Relaxed structures from a DFT study of the 180° domain wall on (11-20) in wurtzite AlN

They can include metastable forms and reference structures, such as a clean host or a free molecule. Learned potentials proposed many of the starting structures, and made any amorphous part.

The unit cell (AlN), relaxed in r2SCAN+rVV10:
{"group": "P6_3mc", "cell": {"a": 2.98, "c": 5.075}, "sites": [["Al", "2b", "1/3", "2/3", 0.0646], ["N", "2b", "1/3", "2/3", 0.4354]]}

The unit cell (AlN), relaxed in LDA:
{"group": "P6_3mc", "cell": {"a": 2.965, "c": 5.054}, "sites": [["Al", "2b", "1/3", "2/3", 0.0649], ["N", "2b", "1/3", "2/3", 0.4351]]}

The unit cell (AlN), relaxed in HSE06:
{"group": "P6_3mc", "cell": {"a": 2.98, "c": 5.074}, "sites": [["Al", "2b", "1/3", "2/3", 0.0646], ["N", "2b", "1/3", "2/3", 0.4354]]}

The unit cell (AlN), relaxed in r2SCAN:
{"group": "P6_3mc", "cell": {"a": 2.983, "c": 5.08}, "sites": [["Al", "2b", "1/3", "2/3", 0.0645], ["N", "2b", "1/3", "2/3", 0.4355]]}

The unit cell (AlN), relaxed in PBEsol:
{"group": "P6_3mc", "cell": {"a": 2.988, "c": 5.093}, "sites": [["Al", "2b", "1/3", "2/3", 0.0648], ["N", "2b", "1/3", "2/3", 0.4352]]}
